Relaxed structures from a DFT study of interstitial Cu at the perfect screw dislocation in Si (Fd-3m)

They can include metastable forms and reference structures, such as a clean host or a free molecule. Learned potentials proposed many of the starting structures, and made any amorphous part.

The defect in the dipole's cell (CuSi576, charge +3), relaxed in r2SCAN:
577
Lattice="20.3435 -18.8596 1.9249 19.8426 18.8596 -1.9245 0 0 15.3992" pbc="T T T"
Si 28.888 9.817 -0.955
Si 13.283 8.961 -0.691
Si 26.654 9.076 -0.735
Si 13.275 6.605 -0.624
Si 15.502 9.765 -0.553
Si 24.411 13.009 -0.578
Si 17.76 5.873 -0.464
Si 24.437 5.927 -0.535
Si 19.978 6.678 -0.453
Si 19.972 9.036 -0.498
Si 22.193 9.841 -0.539
Si 15.505 12.123 -0.52
Si 22.189 12.201 -0.487
Si 17.722 12.925 -0.45
Si 17.786 3.517 -0.319
Si 17.708 15.282 -0.317
Si 19.916 16.1 -0.295
Si 13.564 -0.453 0.05
Si 15.729 0.361 -0.026
Si 39.071 0.396 0.01
Si 19.854 18.452 -0.044
Si 5.596 0.442 0.081
Si 28.787 0.538 0.285
Si 24.648 -3.501 0.397
Si 13.499 -2.812 0.364
Si 5.486 2.787 0.363
Si 34.504 3.471 0.439
Si 26.87 -2.695 0.541
Si 11.314 -3.701 0.647
Si 32.258 2.663 0.558
Si 7.716 3.512 0.613
Si 11.304 -6.021 0.722
Si 7.709 5.886 0.707
Si 29.147 -6.668 0.839
Si 29.145 -9.033 0.921
Si 30.011 6.674 0.851
Si 30.018 9.033 0.923
Si 9.051 -6.684 1.044
Si 9.925 9.015 0.971
Si 9.923 6.652 1.053
Si 31.362 -5.903 1.184
Si 27.748 3.687 1.248
Si 27.76 6.006 1.171
Si 12.16 9.758 1.192
Si 25.544 9.849 1.237
Si 31.355 -3.526 1.282
Si 14.406 5.84 1.344
Si 25.543 12.214 1.299
Si 6.763 -2.663 1.377
Si 12.199 2.676 1.351
Si 16.627 6.639 1.439
Si 23.321 6.704 1.402
Si 16.624 8.997 1.387
Si 23.317 9.064 1.369
Si 18.844 9.8 1.427
Si 14.379 12.907 1.391
Si 4.546 -3.486 1.499
Si 33.59 -2.808 1.528
Si 25.564 2.794 1.527
Si 14.419 3.482 1.494
Si 21.102 5.901 1.477
Si 18.84 12.157 1.471
Si 21.056 12.963 1.46
Si 10.28 -0.55 1.605
Si 18.913 2.734 1.636
Si 21.124 3.543 1.615
Si 21.032 15.319 1.604
Si 33.452 -0.462 1.835
Si 25.503 0.434 1.841
Si 23.338 -0.381 1.916
Si 2.199 0.417 1.905
Si 12.399 0.353 1.886
Si 18.985 0.382 1.906
Si 35.714 0.371 1.947
Si 16.778 -0.432 1.956
Si 6.675 -0.338 2.029
Si 19.167 -16.117 2.202
Si 21.377 -15.302 2.21
Si 21.28 -3.538 2.21
Si 16.828 -2.786 2.191
Si 21.351 -12.946 2.342
Si 19.088 -6.699 2.344
Si 14.615 -3.588 2.294
Si 23.49 -2.724 2.258
Si 35.665 2.726 2.314
Si 4.363 3.576 2.29
Si 16.885 -12.223 2.381
Si 23.569 -12.144 2.415
Si 16.873 -9.86 2.432
Si 23.568 -9.785 2.447
Si 19.097 -9.059 2.39
Si 14.629 -5.944 2.427
Si 21.307 -5.895 2.355
Si 14.654 -13.009 2.462
Si 25.794 -6.624 2.516
Si 10.151 -2.772 2.514
Si 12.411 -9.09 2.628
Si 25.788 -8.98 2.584
Si 12.413 -6.741 2.634
Si 28.044 -3.493 2.583
Si 31.129 3.503 2.596
Si 28.03 -5.861 2.706
Si 8.81 2.869 2.658
Si 31.143 5.863 2.708
Si 28.807 0.561 2.81
Si 8.708 0.563 2.934
Si 28.89 9.831 2.902
Si 7.932 -5.866 3.034
Si 11.056 5.848 3.043
Si 32.508 -6.751 3.107
Si 28.889 2.867 3.095
Si 26.66 9.075 3.143
Si 7.943 -3.497 3.155
Si 30.252 -2.771 3.227
Si 11.057 3.482 3.187
Si 13.28 6.63 3.231
Si 26.659 6.717 3.156
Si 13.276 8.992 3.164
Si 24.437 5.932 3.325
Si 19.97 9.029 3.349
Si 15.502 9.775 3.297
Si 22.19 9.834 3.308
Si 15.497 12.133 3.328
Si 24.408 12.998 3.26
Si 17.754 5.865 3.384
Si 19.973 6.67 3.393
Si 22.188 12.193 3.359
Si 17.717 12.932 3.403
Si 34.712 -3.595 3.451
Si 36.927 -2.805 3.547
Si 3.396 -2.719 3.479
Si 15.559 2.695 3.473
Si 17.775 3.507 3.526
Si 24.454 3.576 3.454
Si 17.699 15.289 3.54
Si 22.244 2.767 3.56
Si 19.908 16.103 3.561
Si 26.773 -0.342 3.711
Si 36.896 -0.457 3.805
Si 3.242 -0.378 3.822
Si 15.6 0.353 3.833
Si 22.29 0.415 3.831
Si 39.092 0.387 3.834
Si 19.837 18.454 3.833
Si 13.375 -0.459 3.932
Si 20.101 -0.402 3.858
Si 5.406 0.438 3.898
Si 32.495 0.377 3.882
Si 22.498 -16.093 4.11
Si 17.951 -3.568 4.129
Si 20.162 -2.756 4.108
Si 30.382 -0.548 4.138
Si 18.042 -15.336 4.156
Si 24.64 -3.484 4.242
Si 13.485 -2.804 4.213
Si 5.473 2.797 4.216
Si 18.01 -12.979 4.29
Si 24.689 -12.928 4.342
Si 20.231 -12.176 4.277
Si 20.224 -9.817 4.317
Si 15.754 -6.724 4.339
Si 22.441 -6.654 4.303
Si 17.972 -5.925 4.265
Si 34.513 3.504 4.287
Si 13.536 -12.243 4.445
Si 15.757 -9.083 4.374
Si 22.446 -9.015 4.358
Si 24.663 -5.848 4.4
Si 26.859 -2.665 4.363
Si 32.293 2.696 4.413
Si 26.91 -12.146 4.512
Si 13.538 -9.887 4.505
Si 26.912 -9.791 4.523
Si 11.253 -3.526 4.461
Si 7.657 3.686 4.499
Si 11.263 -5.901 4.558
Si 7.669 6.005 4.573
Si 29.15 -6.686 4.693
Si 30.014 6.661 4.698
Si 29.14 -9.044 4.769
Si 9.929 9.024 4.822
Si 30.015 9.022 4.769
Si 9.047 -6.666 4.903
Si 9.92 6.666 4.899
Si 31.401 -6.024 5.019
Si 27.799 5.888 5.036
Si 31.414 -3.705 5.092
Si 27.803 3.513 5.138
Si 12.159 9.771 5.068
Si 25.529 9.872 5.085
Si 6.772 -2.695 5.197
Si 12.209 2.646 5.228
Si 14.405 5.828 5.191
Si 16.625 8.995 5.233
Si 23.311 9.066 5.22
Si 25.529 12.227 5.152
Si 4.553 -3.504 5.336
Si 14.427 3.465 5.348
Si 21.095 5.905 5.327
Si 16.627 6.634 5.288
Si 23.312 6.707 5.253
Si 18.848 9.796 5.274
Si 18.846 12.154 5.314
Si 14.382 12.908 5.251
Si 21.064 12.966 5.306
Si 33.597 -2.815 5.38
Si 25.575 2.786 5.381
Si 21.045 15.324 5.447
Si 8.688 0.533 5.453
Si 18.904 2.735 5.482
Si 21.115 3.548 5.462
Si 33.665 -0.457 5.7
Si 6.571 -0.372 5.732
Si 18.965 0.382 5.732
Si 25.69 0.441 5.658
Si 16.776 -0.435 5.758
Si 23.465 -0.373 5.757
Si 2.198 0.415 5.805
Si 35.825 0.364 5.766
Si 12.295 0.322 5.88
Si 19.171 -16.123 6.041
Si 16.821 -2.787 6.031
Si 21.381 -15.313 6.056
Si 14.61 -3.593 6.138
Si 21.292 -3.527 6.065
Si 23.507 -2.716 6.117
Si 35.68 2.704 6.126
Si 4.359 3.576 6.146
Si 21.356 -12.955 6.19
Si 16.885 -12.206 6.238
Si 19.101 -9.048 6.243
Si 19.095 -6.69 6.198
Si 21.314 -5.885 6.208
Si 14.662 -13.002 6.339
Si 23.574 -12.153 6.265
Si 16.879 -9.848 6.286
Si 23.568 -9.795 6.295
Si 14.628 -5.949 6.267
Si 25.793 -9.012 6.427
Si 12.405 -6.732 6.435
Si 25.789 -6.65 6.36
Si 28.011 -3.501 6.404
Si 8.818 2.755 6.366
Si 12.406 -9.09 6.45
Si 28.013 -5.868 6.547
Si 10.16 -2.883 6.506
Si 31.119 3.49 6.452
Si 31.133 5.859 6.562
Si 30.361 -0.581 6.66
Si 28.888 9.818 6.748
Si 10.261 -0.578 6.784
Si 7.915 -5.861 6.894
Si 30.258 -2.887 6.931
Si 11.039 5.842 6.886
Si 32.504 -6.734 7.003
Si 7.913 -3.496 7.034
Si 11.025 3.475 7.009
Si 26.65 6.727 6.959
Si 13.283 8.96 7.007
Si 26.653 9.076 6.966
Si 28.912 2.759 7.08
Si 13.275 6.605 7.075
Si 15.502 9.765 7.146
Si 24.411 13.008 7.121
Si 17.76 5.874 7.236
Si 24.436 5.927 7.166
Si 19.978 6.678 7.247
Si 19.972 9.036 7.202
Si 22.193 9.841 7.161
Si 15.504 12.124 7.176
Si 22.189 12.202 7.212
Si 17.724 12.918 7.247
Si 34.711 -3.597 7.303
Si 3.417 -2.721 7.32
Si 15.577 2.703 7.332
Si 24.447 3.571 7.3
Si 36.92 -2.791 7.407
Si 22.236 2.767 7.401
Si 17.786 3.518 7.38
Si 17.712 15.272 7.372
Si 19.917 16.098 7.403
Si 32.392 0.324 7.568
Si 22.288 0.412 7.635
Si 19.866 18.452 7.647
Si 13.564 -0.453 7.75
Si 3.377 -0.377 7.678
Si 20.081 -0.402 7.684
Si 26.665 -0.372 7.703
Si 36.881 -0.44 7.67
Si 15.729 0.361 7.674
Si 39.066 0.386 7.708
Si 5.599 0.442 7.779
Si 22.492 -16.09 7.97
Si 18.044 -15.336 7.996
Si 17.942 -3.562 7.976
Si 20.153 -2.754 7.954
Si 28.782 0.535 7.98
Si 18.016 -12.981 8.135
Si 20.234 -12.177 8.122
Si 17.965 -5.921 8.114
Si 24.648 -3.502 8.096
Si 13.499 -2.812 8.064
Si 5.486 2.787 8.063
Si 34.523 3.473 8.102
Si 24.69 -12.927 8.201
Si 20.226 -9.819 8.165
Si 15.751 -9.079 8.225
Si 22.446 -9.018 8.206
Si 15.745 -6.721 8.19
Si 22.441 -6.659 8.153
Si 24.662 -5.861 8.247
Si 26.868 -2.695 8.238
Si 32.306 2.648 8.222
Si 13.523 -12.223 8.299
Si 11.314 -3.702 8.346
Si 7.716 3.511 8.312
Si 26.905 -12.127 8.41
Si 13.522 -9.86 8.357
Si 26.909 -9.777 8.399
Si 11.304 -6.022 8.422
Si 7.709 5.886 8.407
Si 29.146 -6.672 8.538
Si 29.144 -9.035 8.62
Si 30.013 6.674 8.551
Si 30.019 9.033 8.625
Si 9.051 -6.683 8.745
Si 9.925 9.014 8.67
Si 9.923 6.651 8.753
Si 31.361 -5.909 8.882
Si 27.75 3.687 8.947
Si 27.761 6.007 8.871
Si 12.161 9.755 8.891
Si 25.543 9.85 8.937
Si 31.355 -3.536 8.973
Si 14.406 5.84 9.044
Si 25.543 12.215 8.999
Si 6.763 -2.663 9.077
Si 12.198 2.676 9.051
Si 16.627 6.639 9.138
Si 23.321 6.705 9.102
Si 16.624 8.997 9.086
Si 23.317 9.064 9.069
Si 18.844 9.799 9.128
Si 14.38 12.903 9.091
Si 4.546 -3.487 9.199
Si 33.583 -2.808 9.228
Si 25.566 2.795 9.228
Si 14.418 3.482 9.194
Si 21.102 5.902 9.178
Si 18.84 12.157 9.171
Si 21.056 12.963 9.16
Si 10.28 -0.55 9.305
Si 18.912 2.734 9.337
Si 21.123 3.543 9.316
Si 21.032 15.319 9.303
Si 33.474 -0.463 9.51
Si 25.5 0.435 9.539
Si 23.336 -0.381 9.616
Si 2.207 0.417 9.603
Si 12.399 0.353 9.585
Si 18.985 0.382 9.606
Si 35.694 0.363 9.583
Si 16.778 -0.431 9.655
Si 6.675 -0.338 9.728
Si 19.162 -16.121 9.89
Si 21.371 -15.305 9.908
Si 21.28 -3.538 9.91
Si 16.828 -2.786 9.891
Si 21.35 -12.948 10.041
Si 19.089 -6.697 10.044
Si 14.615 -3.588 9.994
Si 23.49 -2.723 9.958
Si 35.659 2.704 9.973
Si 4.362 3.576 9.989
Si 16.882 -12.219 10.082
Si 23.568 -12.145 10.115
Si 16.876 -9.858 10.132
Si 23.568 -9.786 10.146
Si 19.098 -9.056 10.09
Si 14.629 -5.944 10.127
Si 21.307 -5.894 10.055
Si 14.659 -13.023 10.171
Si 25.793 -6.626 10.215
Si 10.15 -2.773 10.214
Si 12.412 -9.089 10.329
Si 25.787 -8.981 10.283
Si 12.413 -6.74 10.335
Si 28.041 -3.497 10.28
Si 31.151 3.485 10.262
Si 28.029 -5.864 10.404
Si 8.81 2.868 10.358
Si 31.15 5.85 10.4
Si 28.799 0.564 10.497
Si 8.707 0.563 10.634
Si 28.891 9.83 10.602
Si 7.932 -5.866 10.735
Si 11.056 5.848 10.743
Si 32.509 -6.755 10.804
Si 28.905 2.868 10.787
Si 26.66 9.075 10.843
Si 7.943 -3.497 10.856
Si 30.251 -2.783 10.918
Si 11.056 3.482 10.887
Si 13.28 6.63 10.931
Si 26.66 6.717 10.856
Si 13.276 8.992 10.864
Si 24.438 5.932 11.025
Si 19.969 9.03 11.05
Si 15.502 9.774 10.997
Si 22.19 9.834 11.008
Si 15.498 12.131 11.028
Si 24.407 12.998 10.961
Si 34.712 -3.6 11.142
Si 17.753 5.865 11.083
Si 19.973 6.671 11.093
Si 22.187 12.193 11.059
Si 17.717 12.933 11.103
Si 36.932 -2.819 11.235
Si 3.396 -2.719 11.179
Si 15.559 2.696 11.173
Si 17.774 3.507 11.226
Si 24.456 3.575 11.154
Si 17.699 15.291 11.237
Si 22.245 2.767 11.26
Si 19.908 16.103 11.261
Si 36.921 -0.468 11.397
Si 26.771 -0.341 11.409
Si 3.243 -0.378 11.523
Si 15.6 0.353 11.533
Si 22.29 0.415 11.532
Si 39.106 0.385 11.525
Si 19.836 18.454 11.531
Si 13.375 -0.459 11.632
Si 20.101 -0.402 11.558
Si 5.406 0.438 11.599
Si 32.494 0.369 11.556
Si 22.497 -16.093 11.807
Si 18.032 -15.344 11.846
Si 17.951 -3.568 11.829
Si 20.162 -2.755 11.808
Si 30.38 -0.556 11.805
Si 24.639 -3.485 11.941
Si 13.485 -2.804 11.913
Si 5.472 2.797 11.915
Si 18.009 -12.986 11.985
Si 24.689 -12.928 12.041
Si 20.229 -12.179 11.975
Si 20.223 -9.819 12.016
Si 15.754 -6.725 12.039
Si 22.441 -6.655 12.003
Si 17.972 -5.925 11.964
Si 34.506 3.486 11.953
Si 13.538 -12.242 12.14
Si 15.757 -9.084 12.073
Si 22.445 -9.016 12.058
Si 24.663 -5.848 12.099
Si 26.857 -2.666 12.059
Si 32.289 2.684 12.102
Si 26.91 -12.147 12.212
Si 13.538 -9.888 12.207
Si 26.911 -9.792 12.223
Si 11.253 -3.526 12.161
Si 7.656 3.686 12.199
Si 11.263 -5.9 12.258
Si 7.669 6.005 12.272
Si 29.149 -6.686 12.391
Si 30.017 6.654 12.39
Si 29.14 -9.044 12.468
Si 9.929 9.024 12.522
Si 30.017 9.017 12.467
Si 9.047 -6.666 12.603
Si 9.92 6.667 12.599
Si 31.402 -6.029 12.717
Si 27.801 5.887 12.734
Si 31.412 -3.711 12.788
Si 27.812 3.513 12.831
Si 12.158 9.772 12.769
Si 25.529 9.872 12.785
Si 6.772 -2.695 12.897
Si 12.208 2.646 12.928
Si 14.405 5.828 12.891
Si 16.625 8.995 12.934
Si 23.311 9.066 12.919
Si 25.529 12.227 12.852
Si 4.552 -3.503 13.037
Si 14.427 3.465 13.048
Si 21.095 5.905 13.027
Si 16.627 6.634 12.988
Si 23.312 6.707 12.953
Si 18.847 9.798 12.975
Si 18.844 12.157 13.016
Si 14.383 12.902 12.953
Si 21.063 12.966 13.007
Si 33.601 -2.834 13.084
Si 25.581 2.786 13.08
Si 21.044 15.325 13.149
Si 8.687 0.533 13.154
Si 18.904 2.735 13.182
Si 21.115 3.548 13.161
Si 33.667 -0.474 13.362
Si 6.57 -0.372 13.433
Si 35.889 0.316 13.367
Si 18.965 0.382 13.432
Si 25.692 0.441 13.357
Si 16.775 -0.435 13.458
Si 23.466 -0.373 13.457
Si 2.198 0.415 13.506
Si 12.294 0.322 13.579
Si 19.167 -16.126 13.731
Si 16.821 -2.787 13.731
Si 21.379 -15.314 13.754
Si 14.61 -3.593 13.838
Si 21.292 -3.528 13.764
Si 23.507 -2.716 13.817
Si 35.689 2.689 13.788
Si 4.359 3.576 13.845
Si 21.355 -12.956 13.888
Si 16.884 -12.213 13.932
Si 19.1 -9.051 13.942
Si 19.094 -6.692 13.898
Si 21.314 -5.886 13.908
Si 14.662 -13.015 14.03
Si 23.574 -12.153 13.964
Si 16.878 -9.853 13.984
Si 23.567 -9.795 13.995
Si 14.628 -5.949 13.967
Si 12.405 -9.089 14.149
Si 25.793 -9.012 14.127
Si 12.404 -6.731 14.136
Si 25.788 -6.65 14.059
Si 28.007 -3.502 14.102
Si 8.818 2.755 14.066
Si 31.123 3.487 14.141
Si 28.013 -5.869 14.246
Si 10.16 -2.883 14.206
Si 30.317 -0.6 14.31
Si 31.131 5.856 14.259
Si 10.261 -0.577 14.484
Si 7.915 -5.861 14.593
Si 30.258 -2.9 14.63
Si 11.039 5.842 14.586
Si 32.503 -6.733 14.704
Si 7.913 -3.496 14.734
Si 11.025 3.475 14.709
Si 26.651 6.727 14.658
Si 28.916 2.761 14.78
Si 34.713 -3.603 15.007
Si 3.416 -2.721 15.021
Si 15.576 2.703 15.032
Si 24.449 3.57 14.997
Si 36.918 -2.795 15.108
Si 22.237 2.766 15.099
Cu 34.568 0.964 15.243
Si 32.286 0.323 15.319
Si 22.288 0.411 15.334
Si 3.374 -0.377 15.381
Si 20.081 -0.403 15.384
Si 26.668 -0.371 15.404
Si 36.888 -0.44 15.361
Si 22.491 -16.09 15.668
Si 18.057 -15.346 15.703
Si 17.942 -3.563 15.676
Si 20.153 -2.755 15.654
Si 18.012 -12.987 15.831
Si 20.232 -12.182 15.821
Si 17.965 -5.922 15.813
Si 24.691 -12.926 15.901
Si 20.224 -9.823 15.864
Si 15.751 -9.082 15.923
Si 22.445 -9.02 15.906
Si 15.745 -6.722 15.89
Si 22.44 -6.66 15.853
Si 24.662 -5.861 15.947
Si 13.519 -12.226 15.985
Si 26.905 -12.126 16.11
Si 13.522 -9.861 16.055
Si 26.91 -9.775 16.099
